Relaxed crystal structures

MgAg2Sn2 (P-3m1), relaxed in r2SCAN:
{"group": "P-3m1", "cell": {"a": 4.676, "c": 6.016}, "sites": [["Mg", "1a", 0, 0, 0], ["Ag", "2d", "1/3", "2/3", 0.824], ["Sn", "2d", "1/3", "2/3", 0.3259]]}
